Relaxed surfaces of Ba2ZnSi3 (P6/mmm)

Miller indices refer to the conventional cell with roughly a = 8.4 Å, c = 4.9 Å. A slab's termination, or an adsorbate's site, needn't be the most stable one. Unless it was free, the lattice is the bulk crystal's, which may come from another functional.

A (20-21) slab with Ba4Si8 beyond the crystal's formula (32 Ba, 50 Si and 14 Zn atoms), relaxed in r2SCAN+rVV10:
96
Lattice="13.1694 0 0 -5.2611 15.7943 0 0 0 25.6315" pbc="T T F"
Si 0.942 2.481 8.076
Si 7.436 2.557 8.056
Ba 2.757 5.314 8.074
Si 6.154 6.442 8.1
Si -0.408 6.483 8.087
Si 4.84 10.309 8.071
Si -1.696 10.36 8.087
Ba 0.115 13.192 8.1
Si -3.018 14.382 8.078
Ba 4.079 1.366 8.232
Ba 10.704 1.477 8.187
Ba 6.823 13.133 8.195
Zn 3.682 14.385 8.208
Ba 9.384 5.332 8.257
Ba 1.444 9.248 8.258
Ba 8.074 9.261 8.261
Si 0.807 0.272 8.921
Si 7.291 0.348 8.927
Si -1.843 8.159 8.945
Si 3.404 11.99 8.947
Zn -0.512 4.222 8.956
Si 6.037 4.215 9.012
Si 4.719 8.143 9.028
Zn -3.134 12.111 8.958
Zn 7.209 15.563 10.742
Si 4.579 3.731 10.799
Si 11.119 3.716 10.819
Si 3.264 7.654 10.82
Zn 9.848 7.666 10.814
Si 1.974 11.598 10.792
Si 8.495 11.592 10.818
Si 0.649 15.597 10.769
Ba 4.012 14.497 11.333
Ba 7.905 2.619 11.431
Ba 1.319 2.667 11.399
Ba 0.028 6.554 11.414
Ba 6.611 6.589 11.435
Ba 5.261 10.54 11.441
Ba -1.303 10.562 11.413
Ba -2.607 14.457 11.399
Si 4.59 1.533 11.76
Si 11.164 1.553 11.801
Si 9.858 5.458 11.84
Si 1.937 9.415 11.789
Si 8.535 9.44 11.84
Zn 0.691 13.401 11.783
Si 7.234 13.35 11.801
Zn 3.311 5.479 11.85
Zn 3.291 1.107 13.781
Si 9.913 1.127 13.792
Si 8.607 5.033 13.831
Zn 0.649 8.979 13.849
Si 7.275 9.03 13.831
Si 5.975 12.94 13.791
Si -0.597 12.965 13.843
Si 2.011 5.053 13.871
Ba 6.573 0.031 14.217
Ba 5.283 3.918 14.232
Ba -1.304 3.967 14.201
Ba 3.947 7.923 14.233
Ba -3.92 11.84 14.19
Ba 2.643 11.818 14.218
Ba 7.898 15.791 14.197
Ba 10.498 7.883 14.298
Si 2.022 2.855 14.832
Si 8.651 2.87 14.812
Si -0.634 10.782 14.839
Si 6.015 10.788 14.813
Si -1.923 14.726 14.812
Zn 4.662 14.714 14.818
Si 0.691 6.783 14.863
Zn 7.301 6.817 14.889
Si 0.564 2.37 16.619
Si -3.378 14.237 16.604
Zn 7.113 2.364 16.676
Si -0.69 6.238 16.704
Si 5.794 6.314 16.71
Zn 4.474 10.269 16.673
Si -2.064 10.39 16.684
Si 3.183 14.221 16.686
Ba 10.387 1.254 17.375
Ba 9.066 5.109 17.444
Ba 2.523 5.219 17.4
Zn -2.342 7.995 17.423
Ba 7.687 9.247 17.437
Ba -0.103 13.132 17.373
Ba 6.435 13.119 17.37
Si 0.448 0.143 17.531
Si 7.01 0.102 17.545
Ba 1.225 9.188 17.531
Si 3.036 12.019 17.545
Ba 3.844 1.272 17.557
Si -0.834 4.029 17.576
Si 5.659 4.105 17.555
Si 4.359 7.998 17.553
Si -3.5 12.071 17.561

A (20-21) slab with Ba4Si8 beyond the crystal's formula (16 Ba, 26 Si and 6 Zn atoms), relaxed in r2SCAN+rVV10:
48
Lattice="8.3238 0 0 4.1619 12.4944 0 0 0 25.6315" pbc="T T F"
Si 2.044 1.654 8.076
Si 6.277 1.653 8.074
Ba 4.16 4.282 8.077
Si 8.322 7.826 8.055
Si 4.16 7.853 8.098
Ba 8.323 4.284 8.234
Ba 6.265 10.562 8.242
Ba 10.382 10.561 8.241
Zn 4.161 0.838 8.948
Si 8.323 0.819 8.928
Si 6.257 7.052 9.018
Si 10.389 7.052 9.018
Si 2.09 5.514 10.797
Si 6.232 5.515 10.798
Si 8.324 11.718 10.808
Zn 4.162 11.751 10.78
Ba 2.113 2.087 11.398
Ba 6.211 2.088 11.397
Ba 8.324 8.333 11.447
Ba 4.161 8.357 11.421
Si 8.323 4.845 11.754
Si 6.267 11.069 11.814
Si 10.381 11.07 11.814
Zn 4.162 4.872 11.852
Zn 8.324 3.472 13.78
Si 6.267 9.768 13.818
Si 10.381 9.77 13.817
Si 4.162 3.499 13.878
Ba 4.162 0.011 14.184
Ba 6.275 6.256 14.234
Ba 10.373 6.257 14.233
Ba 4.163 12.482 14.21
Si 2.072 2.83 14.834
Si 6.253 2.83 14.834
Si 8.324 9.121 14.824
Zn 4.162 9.087 14.852
Si 2.097 1.293 16.613
Si 6.229 1.292 16.613
Si 4.162 7.525 16.704
Zn 8.324 7.507 16.684
Ba 4.163 4.06 17.397
Ba 6.265 10.278 17.39
Ba 10.382 10.277 17.39
Si 8.326 0.492 17.533
Si 4.163 0.518 17.577
Ba 8.325 4.062 17.555
Si 6.208 6.692 17.557
Si 10.442 6.691 17.556

A (20-21) slab (16 Ba, 24 Si and 8 Zn atoms), relaxed in r2SCAN+rVV10:
48
Lattice="8.3238 0 0 4.1619 12.4944 0 0 0 25.6315" pbc="T T F"
Si 2.048 1.698 8.089
Si 6.276 1.698 8.089
Ba 4.162 4.303 8.116
Si 8.324 7.891 8.08
Zn 4.162 8.047 8.24
Ba 6.31 10.663 8.217
Ba 10.337 10.663 8.217
Ba 8.324 4.324 8.253
Si 8.324 0.874 8.942
Si 6.314 7.036 8.945
Si 10.334 7.036 8.945
Zn 4.162 0.875 8.967
Si 2.056 5.543 10.791
Si 6.268 5.543 10.791
Si 8.324 11.735 10.834
Zn 4.162 11.779 10.783
Ba 4.162 8.382 11.347
Ba 2.107 2.111 11.418
Ba 6.217 2.111 11.418
Ba 8.324 8.319 11.417
Si 8.324 4.81 11.795
Zn 4.162 4.885 11.783
Si 6.261 11.093 11.829
Si 10.386 11.093 11.829
Si 4.162 3.534 13.836
Zn 8.324 3.46 13.849
Si 6.261 9.746 13.803
Si 10.386 9.746 13.803
Ba 4.162 0.025 14.215
Ba 6.269 6.233 14.213
Ba 10.378 6.233 14.213
Ba 4.162 12.457 14.284
Si 2.106 2.801 14.84
Si 6.218 2.801 14.84
Zn 4.162 9.06 14.849
Si 8.324 9.104 14.797
Si 2.152 1.309 16.686
Si 6.172 1.309 16.686
Si 4.162 7.47 16.69
Zn 8.324 7.469 16.665
Zn 8.324 0.297 17.391
Ba 4.162 4.02 17.378
Ba 6.31 10.175 17.414
Ba 10.337 10.175 17.414
Ba 8.324 4.041 17.515
Si 6.21 6.646 17.542
Si 10.438 6.646 17.542
Si 4.162 0.454 17.551

A (20-21) slab with Ba4Si6 beyond the crystal's formula (32 Ba, 48 Si and 14 Zn atoms), relaxed in r2SCAN+rVV10:
94
Lattice="13.1694 0 0 -5.2611 15.7943 0 0 0 25.6315" pbc="T T F"
Si 0.915 2.464 8.082
Si 7.459 2.55 8.118
Ba 2.767 5.3 8.126
Si -0.363 6.502 8.103
Si 4.876 10.33 8.124
Si -1.631 10.396 8.092
Ba 0.275 13.254 8.145
Si -3.021 14.372 8.077
Ba 9.471 5.305 8.218
Ba 8.14 9.339 8.218
Ba 4.109 1.378 8.266
Ba 10.68 1.465 8.317
Zn 6.295 6.486 8.261
Ba 1.509 9.271 8.267
Ba 6.811 13.124 8.318
Si 0.763 0.246 8.892
Si 6.008 4.172 8.946
Zn -3.105 12.115 8.945
Si 7.394 0.393 8.971
Zn -0.503 4.231 8.958
Si -1.781 8.19 8.958
Si 4.684 8.164 8.958
Si 3.529 12.017 8.981
Si 4.593 3.715 10.793
Si 11.121 3.713 10.83
Si 3.272 7.681 10.804
Zn 9.885 7.684 10.811
Si 2.019 11.584 10.787
Si 8.511 11.599 10.827
Si 0.667 15.628 10.776
Zn 7.223 15.562 10.792
Ba 3.95 14.475 11.201
Ba 1.329 2.657 11.405
Ba 7.868 2.665 11.44
Ba 0.039 6.56 11.428
Ba 6.642 6.604 11.365
Ba 5.269 10.481 11.444
Ba -1.281 10.573 11.418
Ba -2.588 14.471 11.393
Si 4.563 1.527 11.791
Si 11.151 1.539 11.811
Zn 3.315 5.488 11.801
Si 9.882 5.477 11.843
Si 1.94 9.414 11.817
Si 8.566 9.446 11.846
Si 7.219 13.348 11.81
Zn 0.712 13.4 11.779
Zn 3.286 1.098 13.83
Si 9.889 1.108 13.789
Si 8.62 5.046 13.821
Si 2.039 5.059 13.841
Si 7.291 9.032 13.822
Si 5.944 12.934 13.786
Si -0.6 12.966 13.815
Zn 0.629 8.98 13.853
Ba 6.562 0.026 14.203
Ba -1.266 3.92 14.191
Ba 5.273 3.928 14.227
Ba 3.928 7.909 14.239
Ba 2.621 11.806 14.213
Ba -3.929 11.899 14.187
Ba 7.868 15.776 14.266
Ba -2.609 7.905 14.431
Si 2.009 2.871 14.838
Si 8.65 2.872 14.802
Zn 7.287 6.818 14.839
Si -0.679 10.796 14.844
Si 5.999 10.781 14.804
Si -1.932 14.699 14.828
Zn 4.625 14.696 14.82
Si 0.674 6.752 14.856
Si 0.593 2.413 16.685
Zn 7.104 2.354 16.674
Si -0.793 6.193 16.66
Si 5.839 6.34 16.74
Zn 4.445 10.265 16.686
Si -2.189 10.363 16.651
Si -3.344 14.216 16.674
Si 3.122 14.189 16.674
Ba 9.091 5.121 17.315
Ba 7.699 9.256 17.313
Zn 0.306 0.1 17.371
Ba 10.299 1.281 17.413
Ba 2.492 5.208 17.366
Ba 6.369 13.041 17.413
Ba -0.168 13.109 17.364
Si 6.965 0.084 17.529
Ba 3.834 1.286 17.506
Si -0.857 4.035 17.513
Si 5.687 4.122 17.549
Ba 1.065 9.126 17.486
Si -3.536 12.05 17.507
Si 2.971 11.983 17.539
Si 4.361 8.008 17.554

A (20-21) slab with Ba8Si6 beyond the crystal's formula (20 Ba, 24 Si and 6 Zn atoms), relaxed in r2SCAN+rVV10:
50
Lattice="8.3238 0 0 4.1619 12.4944 0 0 0 28.5202" pbc="T T F"
Ba 4.162 9.385 8.107
Si 8.324 12.229 8.158
Ba 8.324 8.928 8.332
Ba 2.187 2.337 8.547
Ba 6.137 2.337 8.547
Si 6.32 11.498 9.053
Si 10.327 11.498 9.053
Si 6.28 9.824 10.762
Si 10.367 9.824 10.762
Si 4.162 3.418 10.925
Zn 8.324 3.476 10.854
Ba 2.146 6.265 11.139
Ba 6.178 6.265 11.139
Ba 8.324 0.095 11.349
Ba 4.162 0.055 11.533
Si 8.324 8.973 11.673
Zn 4.162 9.127 11.72
Si 2.102 2.76 11.929
Si 6.222 2.76 11.929
Si 4.162 7.599 13.59
Zn 8.324 7.638 13.672
Si 2.102 1.43 13.922
Si 6.222 1.43 13.922
Ba 4.162 4.177 14.26
Ba 8.324 4.177 14.26
Ba 6.243 10.424 14.26
Ba 10.405 10.424 14.26
Si 6.222 6.923 14.598
Si 10.425 6.923 14.598
Zn 8.324 0.715 14.848
Si 4.162 0.755 14.931
Si 2.102 5.593 16.591
Si 6.222 5.593 16.591
Zn 8.324 11.721 16.8
Si 4.162 11.875 16.847
Ba 4.162 8.299 16.987
Ba 8.324 8.258 17.171
Ba 2.146 2.088 17.381
Ba 6.178 2.088 17.381
Si 4.162 4.935 17.595
Zn 8.324 4.877 17.667
Si 6.205 11.024 17.759
Si 10.442 11.024 17.759
Si 6.165 9.35 19.468
Si 10.482 9.35 19.468
Ba 2.187 6.016 19.973
Ba 6.137 6.016 19.973
Ba 4.162 11.92 20.189
Si 4.162 8.618 20.362
Ba 8.324 11.463 20.413

A (20-21) slab with Ba8Si8 beyond the crystal's formula (20 Ba, 26 Si and 6 Zn atoms), relaxed in r2SCAN+rVV10:
52
Lattice="8.3238 0 0 4.1619 12.4944 0 0 0 28.557" pbc="T T F"
Ba 4.162 9.047 8.109
Si 4.162 12.24 8.15
Si 8.324 12.171 8.063
Ba 8.324 8.902 8.283
Ba 2.122 2.307 8.504
Ba 6.202 2.307 8.504
Si 6.271 11.471 9.1
Si 10.377 11.471 9.1
Si 6.242 9.751 10.717
Si 10.405 9.751 10.717
Zn 8.324 3.513 10.893
Si 4.162 3.444 10.955
Ba 2.141 6.246 11.157
Ba 6.182 6.246 11.157
Ba 4.162 0.073 11.507
Ba 8.324 0.08 11.469
Si 8.324 9.08 11.701
Zn 4.162 9.116 11.764
Si 2.102 2.756 11.943
Si 6.221 2.756 11.943
Si 4.162 7.611 13.627
Zn 8.324 7.618 13.625
Si 2.102 1.426 13.946
Si 6.221 1.426 13.946
Ba 4.162 4.177 14.279
Ba 8.324 4.177 14.279
Ba 6.243 10.424 14.279
Ba 10.405 10.424 14.279
Si 6.221 6.928 14.611
Si 10.426 6.928 14.611
Si 4.162 0.742 14.93
Zn 8.324 0.735 14.932
Si 2.102 5.597 16.614
Si 6.221 5.597 16.614
Zn 8.324 11.732 16.793
Si 4.162 11.768 16.856
Ba 4.162 8.28 17.05
Ba 8.324 8.273 17.088
Ba 2.141 2.107 17.4
Ba 6.182 2.107 17.4
Si 4.162 4.909 17.602
Zn 8.324 4.84 17.664
Si 6.243 11.097 17.84
Si 10.404 11.097 17.84
Si 6.215 9.377 19.457
Si 10.433 9.377 19.457
Ba 2.122 6.046 20.053
Ba 6.202 6.046 20.053
Ba 4.162 11.945 20.274
Si 8.324 8.608 20.407
Ba 8.324 11.801 20.448
Si 4.162 8.676 20.494

A (20-21) slab with Ba4Si6 beyond the crystal's formula (16 Ba, 24 Si and 6 Zn atoms), relaxed in r2SCAN+rVV10:
46
Lattice="8.3238 0 0 4.1619 12.4944 0 0 0 25.6315" pbc="T T F"
Si 2.052 1.69 8.087
Si 6.272 1.69 8.087
Ba 4.162 4.455 8.16
Si 8.324 7.88 8.16
Ba 8.324 4.377 8.284
Ba 6.31 10.605 8.329
Ba 10.338 10.605 8.329
Si 8.324 0.828 8.906
Zn 4.162 0.861 8.927
Si 6.288 7.132 8.978
Si 10.36 7.132 8.978
Si 2.048 5.569 10.795
Si 6.276 5.569 10.795
Si 8.324 11.731 10.822
Zn 4.162 11.803 10.826
Ba 4.162 8.327 11.234
Ba 2.112 2.119 11.401
Ba 6.212 2.119 11.401
Ba 8.324 8.304 11.459
Si 8.324 4.821 11.811
Zn 4.162 4.902 11.799
Si 6.254 11.086 11.828
Si 10.393 11.086 11.828
Zn 8.324 3.443 13.832
Si 4.162 3.524 13.821
Si 6.254 9.753 13.803
Si 10.393 9.753 13.803
Ba 4.162 0.04 14.172
Ba 6.274 6.225 14.231
Ba 10.374 6.225 14.231
Ba 8.324 0.018 14.397
Si 2.114 2.775 14.836
Si 6.209 2.775 14.836
Zn 4.162 9.036 14.806
Si 8.324 9.108 14.81
Si 2.126 1.212 16.653
Si 6.198 1.212 16.653
Si 4.162 7.516 16.726
Zn 8.324 7.483 16.704
Ba 4.162 3.967 17.348
Ba 6.31 10.234 17.302
Ba 10.338 10.234 17.302
Si 4.162 0.464 17.471
Ba 8.324 3.889 17.471
Si 6.214 6.654 17.545
Si 10.433 6.654 17.545

A (20-21) slab with Ba2SiZn3 beyond the crystal's formula (16 Ba, 22 Si and 10 Zn atoms), relaxed in r2SCAN+rVV10:
48
Lattice="8.3238 0 0 4.1619 12.4944 0 0 0 25.6315" pbc="T T F"
Si 6.238 1.715 8.021
Si 8.338 7.849 8.073
Ba 4.22 4.351 8.2
Zn 4.148 8.01 8.226
Ba 6.321 10.52 8.247
Ba 10.336 10.627 8.196
Zn 2.044 1.44 8.306
Ba 8.285 4.336 8.349
Si 8.185 0.838 8.909
Zn 4.273 0.862 8.944
Si 6.316 7.009 8.941
Si 10.339 6.995 8.938
Si 2.054 5.497 10.777
Si 6.272 5.541 10.808
Si 8.314 11.744 10.813
Zn 4.151 11.795 10.8
Ba 4.156 8.374 11.341
Ba 2.096 2.107 11.422
Ba 6.228 2.109 11.409
Ba 8.333 8.321 11.418
Si 8.324 4.822 11.815
Zn 4.162 4.898 11.803
Si 6.259 11.094 11.81
Si 10.377 11.093 11.834
Zn 8.323 3.446 13.829
Si 4.161 3.522 13.816
Si 6.27 9.746 13.798
Si 10.389 9.744 13.821
Ba 4.153 0.023 14.214
Ba 6.258 6.235 14.222
Ba 10.39 6.237 14.21
Ba 4.168 12.465 14.291
Si 6.214 2.803 14.824
Zn 4.173 9.043 14.832
Si 8.333 9.094 14.819
Si 2.108 2.848 14.854
Si 2.146 1.349 16.693
Si 6.17 1.335 16.691
Si 4.3 7.506 16.723
Zn 8.213 7.482 16.688
Ba 4.201 4.008 17.282
Zn 10.442 6.904 17.326
Zn 8.338 0.335 17.406
Ba 8.266 3.994 17.432
Ba 6.312 10.211 17.436
Ba 10.326 10.318 17.385
Si 4.147 0.496 17.559
Si 6.248 6.629 17.611

A (20-21) slab with Ba6 beyond the crystal's formula (18 Ba, 18 Si and 6 Zn atoms), relaxed in r2SCAN+rVV10:
42
Lattice="8.3238 0 0 4.1619 12.4944 0 0 0 30.5196" pbc="T T F"
Ba 8.324 1.034 8.152
Si 2.047 1.769 10.458
Si 6.277 1.769 10.458
Ba 4.162 4.475 10.801
Ba 6.234 10.87 10.792
Ba 10.413 10.87 10.792
Ba 8.324 4.431 10.957
Si 8.324 0.934 11.448
Zn 4.162 0.962 11.362
Si 2.063 5.637 13.241
Si 6.261 5.637 13.241
Zn 4.162 11.833 13.304
Si 8.324 11.766 13.275
Ba 4.162 8.335 13.679
Ba 2.092 2.172 13.843
Ba 6.232 2.172 13.843
Ba 8.324 8.344 13.809
Zn 4.162 4.881 14.283
Si 8.324 4.893 14.25
Si 6.255 11.19 14.349
Si 10.392 11.19 14.349
Zn 8.324 3.463 16.237
Si 6.255 9.649 16.171
Si 10.392 9.649 16.171
Si 4.162 3.451 16.269
Ba 4.162 0.001 16.711
Ba 2.07 6.173 16.676
Ba 6.254 6.173 16.676
Ba 8.324 0.009 16.84
Zn 4.162 9.006 17.216
Si 8.324 9.073 17.245
Si 2.099 2.707 17.279
Si 6.224 2.707 17.279
Si 4.162 7.411 19.072
Zn 8.324 7.383 19.158
Ba 4.162 3.914 19.563
Ba 8.324 3.869 19.719
Ba 6.234 9.969 19.727
Ba 10.413 9.969 19.727
Si 6.208 6.576 20.062
Si 10.439 6.576 20.062
Ba 4.162 7.311 22.367

A (20-21) slab with Ba8Si6 beyond the crystal's formula (20 Ba, 24 Si and 6 Zn atoms), relaxed in r2SCAN+rVV10:
50
Lattice="8.3238 0 0 4.1619 12.4944 0 0 0 30.5196" pbc="T T F"
Ba 8.324 0.618 8.025
Ba 4.162 1.48 8.031
Si 2.043 1.518 10.334
Si 6.281 1.518 10.334
Si 8.324 7.811 10.587
Ba 8.324 4.369 10.844
Ba 4.162 4.709 10.751
Ba 6.302 10.477 10.767
Ba 10.345 10.477 10.767
Si 8.324 0.705 11.33
Zn 4.162 0.804 11.346
Si 6.309 7.107 11.461
Si 10.339 7.107 11.461
Si 8.324 11.738 13.247
Si 2.04 5.567 13.281
Si 6.283 5.567 13.281
Zn 4.162 11.827 13.316
Ba 4.162 8.34 13.689
Ba 2.083 2.125 13.768
Ba 6.241 2.125 13.768
Ba 8.324 8.312 13.909
Si 8.324 4.841 14.298
Zn 4.162 4.908 14.264
Si 6.255 11.096 14.272
Si 10.392 11.096 14.272
Si 4.162 3.503 16.221
Si 6.255 9.743 16.248
Si 10.392 9.743 16.248
Zn 8.324 3.436 16.256
Ba 4.162 0.032 16.611
Ba 8.324 0.004 16.831
Ba 2.079 6.219 16.752
Ba 6.245 6.219 16.752
Si 2.122 2.777 17.238
Si 6.202 2.777 17.238
Zn 4.162 9.011 17.204
Si 8.324 9.1 17.273
Si 2.147 1.237 19.058
Si 6.177 1.237 19.058
Zn 8.324 7.54 19.173
Si 4.162 7.639 19.19
Ba 4.162 3.975 19.676
Ba 8.324 3.636 19.769
Ba 6.302 10.361 19.753
Ba 10.345 10.361 19.753
Si 4.162 0.534 19.932
Si 6.204 6.827 20.186
Si 10.443 6.827 20.186
Ba 8.324 6.865 22.488
Ba 4.162 7.726 22.495
